Relaxed structures from a DFT study of the (20-23)[1-210] symmetric tilt grain boundary in hcp Zr

They can include metastable forms and reference structures, such as a clean host or a free molecule. Learned potentials proposed many of the starting structures, and made any amorphous part.

One form of the boundary (Zr52), relaxed in r2SCAN:
{"group": "Cmc2_1", "cell": {"a": 3.245, "b": 26.634, "c": 28.369}, "sites": [["Zr", "4a", 0, 0.0371, 0.0791], ["Zr", "4a", 0, 0.053, 0.8252], ["Zr", "4a", 0, 0.0677, 0.3293], ["Zr", "4a", 0, 0.0704, 0.984], ["Zr", "4a", 0, 0.0837, 0.5917], ["Zr", "4a", 0, 0.0893, 0.1715], ["Zr", "4a", 0, 0.0928, 0.7142], ["Zr", "4a", 0, 0.0996, 0.4395], ["Zr", "4a", 0, 0.1887, 0.9865], ["Zr", "4a", 0, 0.2046, 0.1632], ["Zr", "4a", 0, 0.2103, 0.7187], ["Zr", "4a", 0, 0.2163, 0.8741], ["Zr", "4a", 0, 0.2181, 0.4487], ["Zr", "4a", 0, 0.2294, 0.2923], ["Zr", "4a", 0, 0.247, 0.5694], ["Zr", "4a", 0, 0.3289, 0.1358], ["Zr", "4a", 0, 0.3371, 0.8642], ["Zr", "4a", 0, 0.3446, 0.0236], ["Zr", "4a", 0, 0.3485, 0.2968], ["Zr", "4a", 0, 0.3601, 0.577], ["Zr", "4a", 0, 0.3616, 0.7519], ["Zr", "4a", 0, 0.3792, 0.4038], ["Zr", "4a", 0, 0.4683, 0.0098], ["Zr", "4a", 0, 0.4867, 0.1551], ["Zr", "4a", 0, 0.4876, 0.7502], ["Zr", "4a", 0, 0.4997, 0.9066]]}

One form of the boundary (Zr48), relaxed in r2SCAN:
{"group": "Cmc2_1", "cell": {"a": 3.245, "b": 26.634, "c": 26.175}, "sites": [["Zr", "4a", 0, 0.0485, 0.1081], ["Zr", "4a", 0, 0.0526, 0.8085], ["Zr", "4a", 0, 0.0623, 0.2999], ["Zr", "4a", 0, 0.0693, 0.6056], ["Zr", "4a", 0, 0.075, 0.9813], ["Zr", "4a", 0, 0.0853, 0.4384], ["Zr", "4a", 0, 0.1045, 0.7084], ["Zr", "4a", 0, 0.1875, 0.2697], ["Zr", "4a", 0, 0.1939, 0.9743], ["Zr", "4a", 0, 0.2019, 0.1476], ["Zr", "4a", 0, 0.2066, 0.4428], ["Zr", "4a", 0, 0.2258, 0.7213], ["Zr", "4a", 0, 0.2346, 0.8541], ["Zr", "4a", 0, 0.2423, 0.5572], ["Zr", "4a", 0, 0.3268, 0.1337], ["Zr", "4a", 0, 0.3449, 0.2905], ["Zr", "4a", 0, 0.3531, 0.8591], ["Zr", "4a", 0, 0.3598, 0.024], ["Zr", "4a", 0, 0.3607, 0.5654], ["Zr", "4a", 0, 0.3708, 0.3938], ["Zr", "4a", 0, 0.3886, 0.6986], ["Zr", "4a", 0, 0.4829, 0.019], ["Zr", "4a", 0, 0.4953, 0.3963], ["Zr", "4a", 0, 0.4983, 0.2056]]}

One form of the boundary (Zr48), relaxed in r2SCAN:
{"group": "Cmc2_1", "cell": {"a": 3.245, "b": 26.634, "c": 26.174}, "sites": [["Zr", "4a", 0, 0.0485, 0.4751], ["Zr", "4a", 0, 0.0526, 0.7747], ["Zr", "4a", 0, 0.0623, 0.2833], ["Zr", "4a", 0, 0.0693, 0.9776], ["Zr", "4a", 0, 0.075, 0.6019], ["Zr", "4a", 0, 0.0853, 0.1448], ["Zr", "4a", 0, 0.1044, 0.8748], ["Zr", "4a", 0, 0.1875, 0.3134], ["Zr", "4a", 0, 0.1939, 0.6089], ["Zr", "4a", 0, 0.2019, 0.4356], ["Zr", "4a", 0, 0.2066, 0.1404], ["Zr", "4a", 0, 0.2258, 0.8619], ["Zr", "4a", 0, 0.2346, 0.7291], ["Zr", "4a", 0, 0.2423, 0.0259], ["Zr", "4a", 0, 0.3268, 0.4495], ["Zr", "4a", 0, 0.345, 0.2927], ["Zr", "4a", 0, 0.3531, 0.7241], ["Zr", "4a", 0, 0.3598, 0.5592], ["Zr", "4a", 0, 0.3607, 0.0178], ["Zr", "4a", 0, 0.3708, 0.1894], ["Zr", "4a", 0, 0.3886, 0.8846], ["Zr", "4a", 0, 0.4829, 0.5642], ["Zr", "4a", 0, 0.4953, 0.1869], ["Zr", "4a", 0, 0.4983, 0.3776]]}

The cleaved cell (Zr48, net moment 3 μB), relaxed in r2SCAN:
48
Lattice="3.2451 0 0 1.6225 13.3168 0 0 0 39.1752" pbc="T T F"
Zr 2.468 2.321 7.058
Zr 4.09 12.53 7.417
Zr 2.468 9.585 7.493
Zr 2.468 6.646 7.987
Zr 0.845 4.118 8.927
Zr 0.845 1.085 9.351
Zr 2.468 11.378 9.743
Zr 4.09 8.497 10.028
Zr 2.468 5.918 11.009
Zr 2.468 2.926 11.5
Zr 4.09 13.211 11.903
Zr 2.468 10.507 12.656
Zr 4.09 7.706 12.991
Zr 0.845 4.782 13.707
Zr 0.845 1.702 13.994
Zr 4.09 12.429 14.879
Zr 4.09 9.417 15.222
Zr 2.468 6.672 15.848
Zr 2.468 3.565 16.146
Zr 0.845 0.937 17.052
Zr 2.468 11.137 17.346
Zr 4.09 8.48 18.135
Zr 0.845 5.35 18.306
Zr 2.468 2.743 19.219
Zr 4.09 12.915 19.458
Zr 2.468 10.284 20.327
Zr 2.468 7.121 20.511
Zr 0.845 4.529 21.39
Zr 0.845 1.376 21.609
Zr 4.09 12.076 22.51
Zr 4.09 8.91 22.696
Zr 2.468 6.322 23.585
Zr 2.468 3.171 23.774
Zr 0.845 0.56 24.663
Zr 2.468 10.688 24.871
Zr 4.09 8.088 25.765
Zr 0.845 4.958 25.962
Zr 2.468 2.347 26.825
Zr 4.09 12.49 27.018
Zr 2.468 9.893 28.003
Zr 2.468 6.761 28.172
Zr 0.845 4.135 29.049
Zr 0.845 0.918 29.161
Zr 4.09 11.723 30.069
Zr 4.09 8.443 30.301
Zr 2.468 5.82 31.092
Zr 2.468 2.581 31.343
Zr 0.845 0.079 32.117

The cleaved cell (Zr48, net moment 2.4 μB), relaxed in r2SCAN:
48
Lattice="3.2451 0 0 1.6225 13.3168 0 0 0 39.1752" pbc="T T F"
Zr 0.809 1.076 7.28
Zr 0.81 4.256 7.318
Zr 2.432 6.961 8.114
Zr 2.432 10.287 8.326
Zr 4.054 12.776 9.318
Zr 2.432 2.674 9.396
Zr 0.809 5.325 10.227
Zr 4.055 8.522 10.348
Zr 2.432 11.013 11.43
Zr 0.81 0.924 11.609
Zr 2.432 3.536 12.446
Zr 2.431 6.699 12.619
Zr 4.055 9.241 13.542
Zr 4.055 12.432 13.77
Zr 0.809 1.753 14.631
Zr 0.81 4.912 14.823
Zr 2.432 7.475 15.729
Zr 2.432 10.634 15.913
Zr 4.054 13.283 16.77
Zr 2.433 3.125 17.019
Zr 0.81 5.714 17.951
Zr 4.055 8.814 18.117
Zr 2.431 11.485 18.884
Zr 0.809 1.305 19.161
Zr 2.433 3.937 20.099
Zr 2.434 7.035 20.454
Zr 4.053 9.781 21.041
Zr 4.055 12.769 21.317
Zr 0.809 2.062 22.139
Zr 0.81 5.092 22.642
Zr 4.057 8.047 23.296
Zr 2.431 10.894 23.666
Zr 2.425 0.195 24.254
Zr 2.431 3.147 24.688
Zr 2.434 6.103 25.252
Zr 2.436 9.049 25.939
Zr 4.062 11.703 26.676
Zr 0.803 1.18 26.795
Zr 0.813 4.192 27.244
Zr 4.059 7.199 27.886
Zr 2.428 9.75 28.944
Zr 2.433 2.353 29.375
Zr 2.463 12.872 29.424
Zr 2.438 5.357 29.848
Zr 4.052 7.881 30.904
Zr 4.063 10.96 31.292
Zr 0.813 3.381 31.792
Zr 2.465 0.666 31.895

The cleaved cell (Zr48, net moment 0.3 μB), relaxed in r2SCAN under constraints:
48
Lattice="3.2451 0 0 1.6225 13.3168 0 0 0 39.1752" pbc="T T F"
Zr 2.434 10.538 7.229
Zr 0.811 0.42 7.25
Zr 2.434 3.12 8.04
Zr 2.434 6.425 8.272
Zr 4.056 8.921 9.264
Zr 4.056 12.164 9.325
Zr 0.811 1.502 10.16
Zr 0.811 4.666 10.3
Zr 2.434 7.114 11.367
Zr 2.434 10.391 11.499
Zr 4.056 13.111 12.368
Zr 2.434 2.949 12.581
Zr 4.056 8.503 13.635
Zr 0.811 5.368 13.699
Zr 2.434 11.271 14.37
Zr 0.811 1.281 14.734
Zr 2.434 3.691 16.069
Zr 2.434 6.703 16.25
Zr 4.056 9.441 16.324
Zr 4.056 12.673 16.663
Zr 0.811 1.666 17.93
Zr 2.434 10.788 18.474
Zr 0.811 4.999 18.718
Zr 4.056 8.06 18.944
Zr 4.056 12.906 20.138
Zr 2.434 2.746 20.268
Zr 2.434 6.784 21.243
Zr 2.434 10.101 21.177
Zr 0.811 4.386 22.346
Zr 0.811 1.156 22.46
Zr 4.056 11.823 23.285
Zr 4.056 8.656 23.467
Zr 2.434 6.165 24.458
Zr 2.434 2.919 24.617
Zr 0.811 0.289 25.446
Zr 2.434 10.41 25.666
Zr 4.056 7.912 26.646
Zr 0.811 4.724 26.787
Zr 2.434 2.104 27.615
Zr 4.056 12.185 27.786
Zr 2.434 9.712 28.898
Zr 2.434 6.5 29.013
Zr 0.811 3.848 29.834
Zr 0.811 0.634 29.898
Zr 4.056 11.482 30.909
Zr 4.056 8.146 31.119
Zr 2.434 2.24 31.946
Zr 2.434 5.424 31.916

The cleaved cell (Zr48, net moment 0.9 μB), relaxed in r2SCAN under constraints:
48
Lattice="3.2451 0 0 1.6225 13.3168 0 0 0 39.1752" pbc="T T F"
Zr 2.433 3.105 7.19
Zr 2.433 6.225 7.316
Zr 4.056 8.845 8.232
Zr 4.056 12.121 8.359
Zr 0.811 1.428 9.156
Zr 0.811 4.615 9.366
Zr 2.433 7.114 10.313
Zr 2.433 10.391 10.444
Zr 4.056 13.111 11.313
Zr 2.433 2.949 11.526
Zr 0.811 5.368 12.644
Zr 4.056 8.503 12.58
Zr 2.433 11.271 13.315
Zr 0.811 1.281 13.679
Zr 2.433 3.691 15.014
Zr 2.433 6.703 15.196
Zr 4.056 9.441 15.269
Zr 4.056 12.673 15.608
Zr 0.811 1.666 16.876
Zr 2.433 10.788 17.419
Zr 0.811 4.999 17.663
Zr 4.056 8.06 17.889
Zr 4.056 12.906 19.083
Zr 2.433 2.746 19.214
Zr 2.433 10.101 20.122
Zr 2.433 6.784 20.188
Zr 0.811 4.386 21.291
Zr 0.811 1.156 21.405
Zr 4.056 11.823 22.231
Zr 4.056 8.656 22.412
Zr 2.433 6.134 23.389
Zr 2.433 2.899 23.569
Zr 0.811 0.317 24.447
Zr 2.433 10.453 24.605
Zr 4.056 7.884 25.514
Zr 0.811 4.666 25.726
Zr 2.433 2.111 26.658
Zr 4.056 12.25 26.806
Zr 2.433 9.664 27.663
Zr 2.433 6.427 27.837
Zr 0.811 3.934 28.919
Zr 0.811 0.724 29.032
Zr 4.056 8.185 29.948
Zr 4.056 11.402 29.873
Zr 2.433 5.698 30.941
Zr 2.433 2.368 31.145
Zr 2.433 12.982 31.95
Zr 2.433 9.799 31.985
